Relaxed point defects in Zr3Fe3SiP2 (P-62m)

Each is one defect in a periodic cell, named by the atoms that it adds and removes. Nearby atoms may have rearranged, and its site needn't be the most stable one. Unless it was free, the lattice is the bulk crystal's, which may come from another functional.

One interstitial H atom (Fe12HP8Si4Zr12, net moment 0.1 μB), relaxed in r2SCAN with the lattice free:
37
Lattice="0 0 -7.1186 -6.5923 0.0073 10.6779 -0.0126 11.3644 -10.6779" pbc="T T T"
P -0.037 7.6 -12.477
Zr -0.563 5.703 -10.695
Zr -1.353 9.061 -10.693
Fe -2.432 7.139 -8.918
P -3.281 9.553 -8.918
Zr -1.339 2.349 -7.14
Si -3.256 5.673 -7.106
Zr -0.563 5.703 -7.14
Zr -4.647 8.045 -7.132
Zr -1.353 9.061 -7.142
Fe -2.457 4.241 -5.358
Fe -2.478 7.154 -5.358
P -3.29 9.506 -5.358
Fe -5.782 9.95 -5.358
Zr -1.339 2.349 -3.577
Si -3.256 5.673 -3.61
Zr -4.647 8.045 -3.584
Fe -1.62 0.022 -1.799
P -3.279 1.915 -1.799
Fe -2.462 4.253 -1.799
Fe -4.925 5.675 -1.799
H -4.095 7.11 -1.799
Fe -5.773 9.938 -1.799
Zr -3.869 0.032 -0.027
Zr -4.641 3.37 -0.02
Fe -1.616 0.029 1.76
Fe -5.765 1.475 1.76
P -3.279 1.911 1.76
P -6.576 3.823 1.76
Fe -4.919 5.707 1.76
P -6.58 7.601 1.76
Si -6.568 0.03 3.536
Zr -3.869 0.032 3.547
Zr -4.641 3.37 3.54
Fe -5.768 1.477 5.32
P -6.581 3.819 5.32
Si -6.568 0.03 7.103
